Relaxed structures from a DFT study of F on S's site beside a vacancy of S in the same plane in free-standing monolayer 2H-MoS2

They can include metastable forms and reference structures, such as a clean host or a free molecule. Learned potentials proposed many of the starting structures, and made any amorphous part.

A slab (FMo36S70, charge -1, net moment 2 μB), relaxed in r2SCAN+rVV10:
107
Lattice="19.0338 0 0 -9.5169 16.4837 0 0 0 19" pbc="T T F"
S -1.621 4.565 7.841
S 0.012 1.82 7.873
S 3.198 1.843 7.942
S 15.863 1.849 7.922
S 1.633 4.579 7.886
S 14.241 4.576 7.94
S -3.193 7.349 7.921
S 0.003 7.327 7.917
S 6.357 1.837 8.015
S 9.517 1.835 8.03
S 12.684 1.833 8.005
S 4.768 4.586 8.014
S 7.93 4.582 8.043
S 11.091 4.581 8.024
S 3.181 7.319 8.01
S 6.345 7.324 8.047
S 9.509 7.324 8.047
S 12.674 7.328 8.012
S -4.768 10.081 8.005
S -1.586 10.089 7.983
S 1.593 10.074 8.007
S 4.761 10.069 8.043
S 11.095 10.071 8.037
S -6.35 12.817 8.018
S -3.171 12.828 8.01
S 0.007 12.829 8.017
S 3.18 12.822 8.034
S 6.348 12.818 8.038
S 9.513 12.809 8.03
S -7.947 15.547 7.971
S -4.752 15.566 7.997
S -1.579 15.573 8.02
S 1.592 15.572 8.026
S 4.768 15.573 8.012
S 7.946 15.555 7.982
S 7.927 10.068 8.052
Mo -1.563 2.781 9.385
Mo 1.568 2.769 9.414
Mo -0.014 5.412 9.374
Mo -3.157 5.492 9.412
Mo 0.005 0.026 9.486
Mo 3.15 0.012 9.519
Mo 15.9 0.036 9.525
Mo 14.301 2.766 9.52
Mo 3.141 5.471 9.544
Mo -4.748 8.234 9.539
Mo -1.594 8.217 9.493
Mo 1.568 8.214 9.531
Mo 6.34 0.005 9.565
Mo 9.521 0.003 9.582
Mo 12.704 0.013 9.57
Mo 4.749 2.744 9.552
Mo 7.929 2.746 9.588
Mo 11.112 2.749 9.577
Mo 6.334 5.489 9.595
Mo 9.52 5.491 9.598
Mo 12.703 5.492 9.553
Mo 4.747 8.23 9.591
Mo 7.926 8.238 9.608
Mo 11.106 8.239 9.589
Mo -6.342 10.989 9.578
Mo -3.171 10.987 9.554
Mo -0.002 10.983 9.556
Mo 3.166 10.983 9.585
Mo 6.343 10.991 9.602
Mo 9.517 10.989 9.598
Mo -7.934 13.746 9.57
Mo -4.762 13.742 9.563
Mo -1.586 13.738 9.57
Mo 1.59 13.74 9.581
Mo 4.769 13.751 9.584
Mo 7.939 13.752 9.579
F -0.013 1.837 10.705
S 3.085 1.858 11.043
S 15.989 1.951 11.04
S 1.433 4.504 11.041
S -3.122 7.244 11.047
S -0.06 7.183 11.009
S 6.322 1.829 11.126
S 9.526 1.832 11.139
S 12.735 1.854 11.108
S 4.713 4.562 11.122
S 11.135 4.577 11.135
S 14.381 4.589 11.06
S 3.123 7.293 11.11
S 12.722 7.315 11.115
S -1.586 10.029 11.084
S 1.56 10.034 11.113
S -4.739 10.054 11.114
S 4.743 10.066 11.147
S 11.116 10.072 11.145
S -6.343 12.832 11.125
S -3.175 12.816 11.117
S -0.003 12.81 11.123
S 3.175 12.826 11.137
S 6.352 12.842 11.143
S 9.523 12.839 11.139
S -7.957 15.623 11.082
S -4.789 15.589 11.101
S -1.593 15.569 11.127
S 1.601 15.577 11.132
S 4.803 15.615 11.113
S 7.964 15.637 11.087
S 7.926 4.571 11.15
S 6.327 7.316 11.155
S 9.526 7.321 11.155
S 7.93 10.076 11.159

A slab (FMo36S70, charge -1), relaxed in r2SCAN+rVV10:
107
Lattice="19.0338 0 0 -9.5169 16.4837 0 0 0 19" pbc="T T F"
S 1.681 4.609 7.836
S 3.19 1.844 7.934
S 15.873 1.845 7.946
S -0.047 1.88 7.931
S -1.602 4.564 7.851
S 0.009 7.332 7.903
S 6.356 1.832 8.006
S 9.514 1.831 8.025
S 12.675 1.825 8.001
S 4.794 4.589 7.994
S 7.945 4.584 8.036
S 11.105 4.583 8.031
S 14.262 4.586 7.964
S -3.189 7.292 7.964
S 3.201 7.341 7.985
S 6.362 7.333 8.037
S 12.685 7.324 8.033
S -4.766 10.064 8.027
S -1.592 10.066 7.994
S 1.595 10.081 7.998
S 4.772 10.084 8.037
S -6.358 12.821 8.037
S -3.18 12.816 8.022
S 0 12.82 8.018
S 3.181 12.825 8.032
S 6.353 12.829 8.046
S 9.512 12.822 8.049
S -7.971 15.573 7.997
S -4.766 15.565 8.006
S -1.588 15.565 8.02
S 1.586 15.565 8.023
S 4.77 15.574 8.022
S 7.941 15.572 8.009
S 9.523 7.329 8.053
S 7.938 10.079 8.057
S 11.102 10.073 8.054
Mo 0.053 5.397 9.327
Mo 1.57 2.838 9.374
Mo 3.139 0.023 9.529
Mo -0.022 0.054 9.517
Mo 14.289 2.748 9.526
Mo 4.75 2.751 9.536
Mo 17.352 2.843 9.469
Mo 15.902 5.397 9.468
Mo 3.171 5.49 9.513
Mo -1.586 8.189 9.502
Mo 1.582 8.218 9.513
Mo 6.335 0.005 9.565
Mo 12.695 0.006 9.571
Mo 15.886 0.039 9.553
Mo 7.927 2.745 9.581
Mo 11.107 2.745 9.576
Mo 6.348 5.494 9.582
Mo 9.528 5.491 9.599
Mo 12.71 5.487 9.574
Mo -4.745 8.215 9.564
Mo 4.76 8.241 9.577
Mo 7.935 8.243 9.608
Mo 11.113 8.238 9.605
Mo -6.339 10.988 9.596
Mo -3.169 10.974 9.569
Mo -0.001 10.972 9.556
Mo 3.168 10.986 9.579
Mo 6.348 10.999 9.604
Mo 9.521 10.996 9.612
Mo -4.765 13.742 9.576
Mo -1.591 13.731 9.574
Mo 1.585 13.734 9.579
Mo -7.941 13.762 9.589
Mo 4.764 13.75 9.59
Mo 7.934 13.761 9.597
Mo -0.002 16.482 9.577
F -0.161 1.855 10.733
S 3.059 1.89 11.023
S 1.479 4.531 11.036
S -0.025 7.154 10.985
S 6.314 1.835 11.118
S 9.517 1.828 11.133
S 12.714 1.842 11.11
S 15.912 1.945 11.106
S 14.371 4.547 11.095
S 4.724 4.569 11.103
S 7.928 4.571 11.144
S 11.132 4.569 11.141
S -3.109 7.205 11.058
S 3.139 7.301 11.091
S 6.332 7.319 11.147
S 12.723 7.308 11.14
S -4.734 10.046 11.133
S -1.578 10.007 11.09
S 1.566 10.026 11.106
S 4.746 10.069 11.142
S -6.346 12.839 11.14
S -3.175 12.811 11.127
S -0.006 12.8 11.123
S 3.168 12.821 11.137
S -7.966 15.647 11.099
S -4.794 15.598 11.106
S -1.599 15.568 11.125
S 1.59 15.57 11.129
S 4.784 15.607 11.125
S 7.954 15.64 11.115
S 9.526 7.319 11.161
S 7.931 10.079 11.164
S 11.117 10.074 11.161
S 6.346 12.843 11.153
S 9.52 12.847 11.155

A slab (FMo36S70, charge -1, net moment 2 μB), relaxed in HSE06:
107
Lattice="18.902 0 0 -9.451 16.3696 0 0 0 19" pbc="T T F"
S 0.015 1.805 7.886
S 15.744 1.833 7.928
S -1.608 4.535 7.85
S 1.626 4.535 7.905
S 14.138 4.542 7.947
S -3.168 7.303 7.933
S 0.005 7.287 7.926
S 3.175 1.832 7.961
S 6.312 1.824 8.025
S 9.449 1.822 8.038
S 12.591 1.819 8.012
S 11.013 4.549 8.031
S 4.736 4.554 8.024
S 3.16 7.269 8.019
S 12.587 7.278 8.02
S -4.734 10.012 8.015
S -1.575 10.022 7.994
S 1.583 10.008 8.017
S 11.019 10.002 8.044
S -6.305 12.728 8.028
S -3.149 12.74 8.02
S 0.007 12.742 8.027
S 3.158 12.735 8.042
S 6.304 12.729 8.046
S 9.448 12.721 8.039
S -7.892 15.439 7.983
S 7.892 15.446 7.993
S -4.719 15.46 8.009
S -1.569 15.466 8.03
S 1.579 15.464 8.035
S 4.733 15.464 8.02
S 7.875 4.551 8.051
S 6.302 7.274 8.054
S 9.444 7.274 8.054
S 4.729 10.001 8.051
S 7.873 9.999 8.059
Mo 1.562 2.738 9.436
Mo -1.561 2.758 9.381
Mo -0.009 5.391 9.375
Mo -3.14 5.453 9.413
Mo 0.006 0.023 9.49
Mo 3.129 0.012 9.525
Mo 15.788 0.033 9.526
Mo 14.195 2.744 9.52
Mo 3.124 5.435 9.546
Mo -4.716 8.178 9.54
Mo -1.581 8.165 9.498
Mo 1.559 8.163 9.533
Mo 6.296 0.005 9.568
Mo 9.454 0.004 9.583
Mo 12.614 0.012 9.57
Mo 4.718 2.726 9.557
Mo 7.874 2.728 9.589
Mo 11.032 2.73 9.577
Mo 6.292 5.452 9.595
Mo 9.453 5.454 9.597
Mo 12.612 5.453 9.552
Mo 4.716 8.175 9.59
Mo 7.872 8.182 9.606
Mo 11.029 8.183 9.588
Mo -6.299 10.913 9.579
Mo -3.149 10.913 9.556
Mo -0.001 10.909 9.558
Mo 3.145 10.909 9.585
Mo 6.3 10.916 9.601
Mo 9.451 10.914 9.598
Mo -4.729 13.647 9.566
Mo -1.576 13.644 9.573
Mo 1.579 13.646 9.582
Mo -7.879 13.65 9.571
Mo 4.736 13.655 9.584
Mo 7.884 13.655 9.58
F -0.003 1.841 10.693
S 3.078 1.842 11.048
S 15.866 1.935 11.033
S 1.432 4.485 11.032
S -0.056 7.144 11.007
S -3.102 7.195 11.041
S 6.281 1.818 11.12
S 9.459 1.821 11.131
S 12.641 1.84 11.1
S 4.684 4.534 11.117
S 7.872 4.542 11.142
S 11.056 4.546 11.126
S 14.276 4.557 11.053
S 3.105 7.246 11.102
S 6.284 7.268 11.147
S 9.46 7.272 11.145
S 12.633 7.264 11.107
S -4.707 9.984 11.107
S -1.575 9.963 11.079
S 1.552 9.968 11.106
S 4.712 9.997 11.139
S 7.875 10.007 11.15
S 11.038 10.003 11.137
S -6.299 12.742 11.119
S -3.153 12.728 11.112
S -0.003 12.722 11.117
S 3.153 12.738 11.129
S 9.456 12.749 11.132
S 6.308 12.752 11.135
S -7.901 15.51 11.078
S -4.754 15.479 11.097
S -1.582 15.462 11.121
S 1.589 15.47 11.125
S 4.768 15.506 11.105
S 7.906 15.525 11.081

A slab (FMo36S70, charge -1), relaxed in HSE06:
107
Lattice="18.902 0 0 -9.451 16.3696 0 0 0 19" pbc="T T F"
S 3.187 1.823 7.937
S 15.758 1.837 7.944
S -0.02 1.854 7.921
S -1.601 4.535 7.862
S 14.14 4.547 7.946
S 1.66 4.564 7.857
S -3.168 7.274 7.945
S 0.005 7.282 7.913
S 6.318 1.817 8.009
S 9.45 1.817 8.024
S 12.588 1.813 8.004
S 11.017 4.549 8.024
S 4.757 4.554 7.998
S 7.885 4.55 8.034
S 3.174 7.283 7.992
S 6.313 7.28 8.035
S 9.451 7.279 8.045
S 12.59 7.277 8.021
S -4.734 10.005 8.018
S -1.578 10.003 7.994
S 1.583 10.01 8.001
S 4.736 10.011 8.036
S 11.022 10.007 8.045
S -6.311 12.733 8.032
S -3.153 12.73 8.019
S 0.003 12.733 8.02
S 3.159 12.736 8.032
S 6.309 12.74 8.042
S 9.447 12.734 8.043
S -7.908 15.459 7.995
S -4.724 15.455 8.006
S -1.571 15.457 8.02
S 1.578 15.458 8.024
S 4.737 15.467 8.021
S 7.891 15.464 8.006
S 7.88 10.009 8.051
Mo 0.045 5.358 9.339
Mo 1.592 2.777 9.392
Mo 17.27 2.801 9.446
Mo 15.752 5.4 9.431
Mo -0.012 0.047 9.508
Mo 3.128 0.016 9.523
Mo 15.78 0.038 9.542
Mo 4.726 2.726 9.535
Mo 14.188 2.738 9.519
Mo 3.147 5.445 9.514
Mo -1.578 8.144 9.496
Mo -4.717 8.168 9.543
Mo 1.569 8.162 9.51
Mo 0 10.899 9.55
Mo 6.297 0.003 9.558
Mo 12.609 0.008 9.564
Mo 7.876 2.726 9.573
Mo 11.029 2.728 9.566
Mo 12.612 5.45 9.553
Mo 6.303 5.455 9.574
Mo 9.456 5.454 9.585
Mo 4.726 8.182 9.57
Mo 7.878 8.186 9.594
Mo 11.031 8.184 9.586
Mo -6.298 10.914 9.581
Mo -3.148 10.903 9.557
Mo 3.147 10.909 9.572
Mo 6.303 10.922 9.593
Mo 9.453 10.92 9.597
Mo -4.729 13.645 9.566
Mo -1.576 13.637 9.566
Mo 1.577 13.64 9.572
Mo -7.883 13.662 9.577
Mo 4.734 13.655 9.58
Mo 7.881 13.664 9.585
Mo 0.001 16.368 9.571
F -0.111 1.856 10.712
S 3.074 1.856 11.03
S 1.48 4.487 11.023
S -0.029 7.114 10.977
S -3.103 7.173 11.035
S 6.281 1.819 11.105
S 9.455 1.817 11.118
S 12.628 1.834 11.094
S 15.811 1.927 11.075
S 4.695 4.537 11.091
S 7.873 4.54 11.126
S 11.051 4.542 11.119
S 14.258 4.534 11.068
S 3.117 7.25 11.079
S 6.289 7.269 11.129
S 9.459 7.271 11.137
S 12.629 7.261 11.109
S -1.57 9.947 11.075
S -4.707 9.979 11.108
S 1.557 9.959 11.092
S 4.714 9.998 11.125
S 7.875 10.009 11.143
S 11.037 10.004 11.136
S -6.3 12.746 11.12
S -3.151 12.722 11.11
S -0.003 12.714 11.108
S 3.15 12.732 11.121
S 6.304 12.753 11.133
S 9.455 12.754 11.135
S -7.903 15.528 11.082
S -4.752 15.482 11.092
S -1.582 15.459 11.111
S 1.583 15.464 11.115
S 4.755 15.499 11.106
S 7.901 15.529 11.095

A slab (FMo36S70, charge -2, net moment 3 μB), relaxed in r2SCAN+rVV10:
107
Lattice="19.0338 0 0 -9.5169 16.4837 0 0 0 19" pbc="T T F"
S -1.606 4.569 7.849
S 0.013 1.813 7.899
S 15.869 1.855 7.928
S 1.627 4.567 7.906
S 14.248 4.573 7.942
S -3.185 7.349 7.917
S 0.005 7.348 7.906
S -7.881 15.52 7.899
S 7.89 15.527 7.908
S 6.342 1.841 8.028
S 9.51 1.837 8.035
S 12.682 1.834 8.005
S 3.169 1.86 7.976
S 4.764 4.579 8.02
S 7.927 4.577 8.045
S 11.094 4.577 8.025
S 3.178 7.321 8
S 6.342 7.317 8.037
S 9.511 7.316 8.037
S 12.682 7.321 8.005
S -4.758 10.074 7.991
S -1.584 10.096 7.971
S 1.59 10.082 7.994
S 4.753 10.067 8.024
S 7.923 10.06 8.026
S 11.102 10.061 8.013
S -6.327 12.801 7.986
S -3.165 12.832 7.999
S 0.004 12.836 8.009
S 3.169 12.825 8.018
S 6.327 12.804 8.003
S 9.514 12.8 7.988
S -4.743 15.575 7.994
S -1.582 15.58 8.021
S 1.583 15.576 8.023
S 4.753 15.576 7.999
Mo -1.555 2.79 9.407
Mo -3.151 5.495 9.413
Mo -0.011 5.457 9.375
Mo 9.526 16.42 9.365
Mo 3.154 0.009 9.514
Mo 15.889 0.031 9.509
Mo 1.537 2.775 9.474
Mo 14.303 2.763 9.522
Mo 3.146 5.484 9.543
Mo -4.743 8.233 9.53
Mo -1.591 8.231 9.486
Mo 1.568 8.229 9.522
Mo -3.168 10.991 9.542
Mo -0.003 10.991 9.546
Mo -7.919 13.733 9.517
Mo -4.759 13.739 9.548
Mo 7.924 13.741 9.525
Mo 6.339 0.004 9.571
Mo 9.517 0.003 9.584
Mo 12.697 0.01 9.565
Mo 4.735 2.747 9.571
Mo 7.923 2.746 9.595
Mo 11.11 2.747 9.579
Mo 6.332 5.489 9.595
Mo 9.52 5.489 9.595
Mo 12.707 5.489 9.551
Mo 4.745 8.235 9.576
Mo 7.926 8.237 9.591
Mo 11.11 8.237 9.574
Mo -6.336 10.984 9.556
Mo 3.163 10.988 9.57
Mo 6.339 10.989 9.576
Mo 9.518 10.986 9.564
Mo -1.587 13.741 9.566
Mo 1.586 13.743 9.574
Mo 4.762 13.747 9.563
F -0.048 2.185 10.812
S 15.979 1.93 11.04
S 1.453 4.562 11.045
S -3.116 7.25 11.043
S -0.058 7.216 11.014
S -7.981 15.616 11.033
S 7.981 15.64 11.033
S 3.074 1.84 11.068
S 6.316 1.828 11.135
S 9.524 1.832 11.142
S 12.735 1.849 11.106
S 4.71 4.572 11.129
S 11.137 4.578 11.133
S 14.389 4.587 11.06
S 3.126 7.311 11.101
S 6.327 7.325 11.144
S 9.527 7.327 11.142
S 12.724 7.317 11.106
S -1.587 10.039 11.075
S 1.561 10.046 11.103
S -4.739 10.056 11.1
S 4.745 10.072 11.129
S 7.932 10.083 11.132
S 11.113 10.078 11.12
S -6.349 12.83 11.099
S -3.179 12.816 11.108
S -0.004 12.812 11.117
S 3.176 12.827 11.123
S 6.357 12.843 11.113
S 9.521 12.845 11.086
S -4.794 15.579 11.096
S -1.595 15.566 11.13
S 1.6 15.575 11.13
S 4.802 15.606 11.098
S 7.925 4.576 11.151

A slab (FMo36S70, charge -2, net moment 1 μB), relaxed in r2SCAN+rVV10:
107
Lattice="19.0338 0 0 -9.5169 16.4837 0 0 0 19" pbc="T T F"
S 1.651 4.651 7.822
S 0.002 1.815 7.923
S 3.223 1.81 7.903
S -1.614 4.534 7.885
S -0.004 7.348 7.923
S 6.373 1.826 8.006
S 9.526 1.829 8.042
S 12.695 1.827 8.03
S 15.897 1.843 7.988
S 4.782 4.592 7.994
S 7.943 4.58 8.045
S 11.104 4.576 8.044
S 14.253 4.567 7.972
S -3.188 7.337 7.954
S 3.189 7.349 8.002
S 6.352 7.333 8.05
S 12.683 7.325 8.039
S -4.766 10.078 8.036
S -1.589 10.091 8.008
S 1.591 10.086 8.021
S -3.174 12.826 8.036
S 0.005 12.83 8.039
S -7.969 15.551 8.017
S -4.758 15.557 8.016
S -1.577 15.566 8.035
S 1.594 15.569 8.047
S 4.769 15.571 8.043
S 7.941 15.556 8.03
S 9.518 7.325 8.064
S 4.763 10.081 8.056
S 7.932 10.073 8.073
S 11.1 10.072 8.065
S -6.355 12.82 8.052
S 3.179 12.826 8.056
S 6.346 12.82 8.064
S 9.513 12.812 8.064
Mo 1.592 2.846 9.306
Mo 0.016 5.419 9.365
Mo -3.15 5.476 9.448
Mo 3.146 0.009 9.535
Mo 4.758 2.743 9.52
Mo -1.53 2.773 9.47
Mo 3.152 5.492 9.514
Mo -1.591 8.219 9.515
Mo 1.572 8.223 9.536
Mo 6.341 0.004 9.573
Mo 9.52 0 9.597
Mo 12.701 0.007 9.597
Mo 15.887 0.021 9.572
Mo 19.015 0.021 9.555
Mo 7.931 2.741 9.59
Mo 11.114 2.743 9.595
Mo 14.302 2.76 9.555
Mo 6.34 5.49 9.587
Mo 9.525 5.487 9.609
Mo 12.709 5.486 9.578
Mo -4.742 8.229 9.568
Mo 4.75 8.237 9.594
Mo 7.929 8.237 9.62
Mo 11.111 8.236 9.612
Mo -6.34 10.988 9.608
Mo -3.169 10.988 9.582
Mo -0.002 10.986 9.577
Mo 3.165 10.986 9.602
Mo 6.342 10.99 9.622
Mo 9.519 10.988 9.626
Mo -7.939 13.748 9.607
Mo -4.76 13.743 9.591
Mo -1.587 13.738 9.592
Mo 1.587 13.739 9.603
Mo 4.763 13.748 9.612
Mo 7.932 13.742 9.613
F -0.212 1.677 10.877
S 3.046 1.898 10.993
S 1.441 4.495 11.027
S -0.044 7.177 11.013
S 6.309 1.836 11.121
S 12.728 1.848 11.134
S 15.97 1.942 11.086
S 4.709 4.558 11.095
S 14.384 4.582 11.093
S -3.112 7.238 11.075
S 3.127 7.289 11.107
S 12.725 7.31 11.141
S -1.581 10.028 11.108
S 1.562 10.031 11.128
S -4.736 10.051 11.143
S -3.173 12.819 11.145
S -0.005 12.81 11.146
S -7.947 15.628 11.121
S -4.789 15.6 11.116
S -1.598 15.574 11.142
S 7.942 15.604 11.138
S 9.52 1.832 11.151
S 7.92 4.568 11.151
S 11.133 4.572 11.152
S 6.325 7.309 11.157
S 9.525 7.315 11.169
S 4.741 10.061 11.162
S 7.928 10.069 11.178
S 11.117 10.068 11.171
S -6.341 12.833 11.156
S 3.168 12.821 11.161
S 6.343 12.831 11.171
S 9.52 12.833 11.173
S 1.593 15.575 11.154
S 4.786 15.604 11.152

A slab (FMo36S70, charge -2, net moment 3 μB), relaxed in r2SCAN+rVV10:
107
Lattice="19.0338 0 0 -9.5169 16.4837 0 0 0 19" pbc="T T F"
S -1.597 4.63 7.806
S 0 1.826 7.933
S 15.815 1.814 7.891
S 14.231 4.574 7.939
S -3.19 7.369 7.926
S 0.014 7.364 7.933
S 3.189 1.842 7.999
S 12.662 1.822 8.017
S 1.628 4.553 7.951
S 11.082 4.578 8.045
S 12.67 7.33 8.027
S -4.768 10.087 8.022
S -1.582 10.108 8.001
S 1.599 10.082 8.043
S -6.347 12.818 8.043
S -3.169 12.836 8.035
S 0.01 12.835 8.047
S -7.939 15.549 8.006
S -4.749 15.568 8.031
S 4.767 15.566 8.043
S 7.955 15.555 8.021
S 6.352 1.836 8.055
S 9.508 1.832 8.059
S 4.762 4.579 8.062
S 7.921 4.581 8.081
S 3.178 7.308 8.057
S 6.338 7.32 8.089
S 9.502 7.324 8.077
S 4.76 10.066 8.084
S 7.923 10.068 8.087
S 11.091 10.072 8.062
S 3.182 12.823 8.07
S 6.349 12.819 8.077
S 9.511 12.811 8.063
S -1.58 15.575 8.051
S 1.587 15.568 8.055
Mo 17.377 2.813 9.31
Mo -3.153 5.492 9.395
Mo -0.022 5.48 9.398
Mo 0.018 0.017 9.531
Mo 1.565 2.732 9.5
Mo 14.293 2.748 9.512
Mo -4.748 8.236 9.548
Mo -1.589 8.236 9.505
Mo 3.161 0.006 9.56
Mo 6.342 0.002 9.601
Mo 9.52 0.002 9.612
Mo 12.696 0.013 9.593
Mo 15.898 0.041 9.551
Mo 4.752 2.74 9.6
Mo 7.928 2.742 9.624
Mo 11.107 2.746 9.599
Mo 3.139 5.458 9.591
Mo 6.33 5.486 9.638
Mo 9.518 5.49 9.626
Mo 12.704 5.487 9.561
Mo 1.564 8.225 9.568
Mo 4.743 8.227 9.632
Mo 7.924 8.238 9.642
Mo 11.107 8.238 9.61
Mo -6.342 10.988 9.6
Mo -3.17 10.994 9.574
Mo -0.003 10.992 9.584
Mo 3.167 10.989 9.622
Mo 6.343 10.991 9.639
Mo 9.517 10.99 9.629
Mo -7.929 13.74 9.598
Mo -4.758 13.741 9.592
Mo -1.585 13.74 9.599
Mo 1.589 13.742 9.614
Mo 4.767 13.753 9.619
Mo 7.942 13.754 9.616
F 0.158 1.719 10.806
S 16.001 1.964 11.047
S 14.397 4.578 11.048
S -3.12 7.235 11.042
S -0.071 7.221 11.048
S 3.109 1.841 11.105
S 12.74 1.858 11.124
S 1.393 4.518 11.066
S 3.117 7.289 11.148
S 12.73 7.308 11.126
S -4.737 10.049 11.13
S -1.591 10.035 11.105
S 1.557 10.045 11.147
S -3.174 12.814 11.143
S -7.945 15.602 11.119
S -4.781 15.579 11.138
S 4.8 15.622 11.138
S 7.96 15.647 11.123
S 6.329 1.823 11.166
S 9.53 1.832 11.168
S 4.712 4.557 11.171
S 7.93 4.569 11.185
S 11.144 4.577 11.153
S 6.326 7.317 11.194
S 9.531 7.321 11.182
S 4.742 10.066 11.185
S 7.933 10.077 11.193
S 11.12 10.069 11.168
S -6.337 12.825 11.151
S -0.005 12.813 11.154
S 3.174 12.831 11.173
S 6.353 12.846 11.179
S 9.527 12.838 11.17
S -1.589 15.567 11.159
S 1.602 15.58 11.162

A slab (FMo36S70, charge -1), relaxed in HSE06:
107
Lattice="18.902 0 0 -9.451 16.3696 0 0 0 19" pbc="T T F"
S -1.591 4.538 7.847
S 3.169 1.832 7.949
S 15.757 1.831 7.94
S -0.051 1.877 7.938
S 1.675 4.559 7.854
S 0.013 7.279 7.906
S 6.311 1.818 8.014
S 9.445 1.817 8.028
S 12.579 1.808 7.999
S 4.761 4.555 8.004
S 7.888 4.551 8.042
S 11.026 4.552 8.034
S 14.159 4.556 7.963
S -3.17 7.24 7.965
S 3.181 7.285 7.993
S 6.319 7.281 8.044
S 12.594 7.274 8.036
S -4.735 9.994 8.029
S -1.582 9.993 7.996
S 1.585 10.01 8
S 4.741 10.013 8.041
S -6.315 12.732 8.042
S -3.159 12.726 8.025
S -0.001 12.728 8.021
S 3.159 12.735 8.035
S -7.917 15.467 8.004
S -4.733 15.457 8.014
S -1.579 15.455 8.023
S 1.572 15.454 8.024
S 4.738 15.465 8.026
S 7.89 15.467 8.016
S 9.456 7.278 8.058
S 7.883 10.009 8.063
S 11.023 10.003 8.058
S 6.311 12.741 8.051
S 9.446 12.734 8.054
Mo 0.055 5.356 9.321
Mo 1.57 2.802 9.398
Mo 3.119 0.022 9.53
Mo 15.777 0.041 9.55
Mo -0.02 0.058 9.513
Mo 4.719 2.73 9.541
Mo 14.183 2.723 9.514
Mo 17.203 2.834 9.459
Mo 3.15 5.449 9.517
Mo 15.789 5.354 9.458
Mo -1.576 8.128 9.495
Mo 1.572 8.161 9.508
Mo -0.001 10.892 9.55
Mo 6.291 0.003 9.563
Mo 12.604 0.004 9.563
Mo 7.873 2.725 9.578
Mo 11.027 2.724 9.569
Mo 12.621 5.449 9.568
Mo 6.305 5.456 9.582
Mo 9.461 5.452 9.596
Mo 4.729 8.183 9.575
Mo 7.881 8.186 9.606
Mo 11.035 8.181 9.601
Mo 14.188 8.158 9.558
Mo -6.297 10.911 9.592
Mo -3.148 10.896 9.562
Mo 3.147 10.908 9.574
Mo 6.305 10.923 9.601
Mo 9.455 10.92 9.609
Mo -4.733 13.644 9.572
Mo -1.58 13.634 9.568
Mo 1.574 13.637 9.573
Mo -7.886 13.666 9.586
Mo 4.732 13.654 9.585
Mo 7.88 13.667 9.595
Mo -0.003 16.365 9.572
F -0.125 1.886 10.699
S 3.058 1.87 11.029
S 1.474 4.506 11.029
S -0.025 7.103 10.97
S -3.09 7.152 11.041
S 6.275 1.819 11.11
S 9.452 1.813 11.12
S 12.623 1.828 11.094
S 15.788 1.931 11.099
S 4.695 4.538 11.098
S 7.875 4.538 11.134
S 11.056 4.535 11.126
S 14.27 4.508 11.08
S 3.118 7.253 11.081
S 6.289 7.269 11.137
S 9.46 7.268 11.149
S 12.634 7.257 11.127
S -1.568 9.934 11.075
S -4.702 9.975 11.119
S 1.555 9.956 11.093
S 4.713 9.999 11.13
S 11.039 10.004 11.149
S -6.302 12.748 11.129
S -3.153 12.719 11.113
S -0.006 12.708 11.108
S 3.146 12.731 11.123
S 6.302 12.755 11.141
S 9.454 12.758 11.145
S -7.911 15.536 11.089
S -4.759 15.485 11.097
S -1.586 15.456 11.113
S 1.579 15.46 11.115
S 4.749 15.5 11.11
S 7.899 15.536 11.104
S 7.876 10.009 11.153
